Relaxed point defects in LaITe (P21/c)

Each is one defect in a periodic cell, named by the atoms that it adds and removes. Nearby atoms may have rearranged, and its site needn't be the most stable one. Unless it was free, the lattice is the bulk crystal's, which may come from another functional.

One interstitial H atom (HI16La16Te16, charge +1), loosely relaxed in r2SCAN:
49
Lattice="-6.3931 7.9557 -7.7712 -6.3931 -7.9557 -7.7712 -9.168 7.9557 7.9483" pbc="T T T"
Te -10.142 -1.954 -11.78
I -14.301 5.066 -10.195
La -11.366 3.476 -9.941
La -8.583 -0.424 -9.411
I -13.345 1.059 -9.171
Te -10.841 -2.119 -7.85
Te -10.824 5.838 -7.845
Te -18.623 5.852 -7.748
Te -9.72 2.015 -7.648
I -7.216 -1.158 -6.397
I -15.015 6.784 -6.269
I -7.237 6.84 -6.272
La -12.013 0.333 -6.127
La -12.032 8.3 -6.134
La -19.77 8.302 -6.032
La -9.269 -3.606 -5.444
La -17.039 4.3 -5.369
La -9.262 4.318 -5.43
I -6.26 -5.111 -5.278
I -6.263 2.85 -5.335
I -14.061 2.776 -5.219
H -4.929 -3.026 -4.429
Te -3.78 -1.798 -4.074
Te -11.531 -1.926 -3.906
Te -11.554 6.01 -3.928
Te -10.449 9.83 -3.765
Te -10.438 1.864 -3.744
Te -18.247 9.891 -3.65
I -15.712 5.074 -2.367
I -7.925 5.059 -2.427
I -15.736 13.118 -2.397
La -4.916 3.545 -2.306
La -12.717 3.561 -2.219
La -12.714 11.549 -2.226
La -9.973 7.521 -1.56
La -9.941 -0.42 -1.52
La -2.139 -0.366 -1.459
I -6.94 1.088 -1.395
I -14.784 9.107 -1.387
I -14.767 1.15 -1.22
Te -12.255 5.85 0.009
Te -3.35 2.064 0.112
Te -11.109 10.017 0.128
Te -11.122 2.037 0.167
I -8.626 6.791 1.46
La -13.459 8.413 1.557
La -10.585 4.307 2.327
I -7.644 2.835 2.52
Te -11.83 9.704 4.078

One interstitial H atom (HI16La16Te16, charge -1), loosely relaxed in r2SCAN:
49
Lattice="-6.3931 7.9557 -7.7712 -6.3931 -7.9557 -7.7712 -9.168 7.9557 7.9483" pbc="T T T"
Te -10.461 -1.895 -11.549
I -14.256 5.148 -10.234
La -11.285 3.605 -10.057
La -8.617 -0.377 -9.343
I -13.356 1.168 -9.097
Te -18.723 5.863 -7.921
Te -10.766 5.905 -7.845
Te -10.842 -2.084 -7.74
Te -9.752 2.092 -7.628
I -14.786 6.666 -6.474
I -7.194 -1.137 -6.363
I -7.164 6.782 -6.39
La -12.034 0.416 -6.074
La -11.955 8.327 -6.123
La -19.539 8.18 -5.947
H -17.716 7.006 -5.453
La -9.183 -3.604 -5.43
La -9.238 4.4 -5.42
I -6.201 -5.172 -5.259
La -17.225 4.792 -5.329
I -6.299 2.814 -5.227
I -14.091 2.825 -5.122
Te -3.722 -1.869 -3.978
Te -11.492 -1.925 -3.922
Te -11.528 6.075 -3.877
Te -10.41 1.913 -3.726
Te -10.379 9.852 -3.735
Te -18.129 9.897 -3.576
I -7.976 5.115 -2.357
I -15.674 5.272 -2.384
I -15.665 13.11 -2.399
La -12.688 3.596 -2.185
La -4.958 3.554 -2.196
La -12.697 11.497 -2.237
La -2.111 -0.323 -1.631
La -9.955 -0.397 -1.529
La -9.972 7.624 -1.466
I -6.948 1.118 -1.35
I -14.708 1.202 -1.205
I -14.768 9.152 -1.203
Te -12.239 5.906 0.047
Te -3.291 2.067 0.135
Te -11.039 2.086 0.182
Te -11.113 10.111 0.234
I -8.608 6.811 1.514
La -13.355 8.405 1.771
La -10.648 4.359 2.414
I -7.655 2.78 2.557
Te -11.806 9.967 4.138
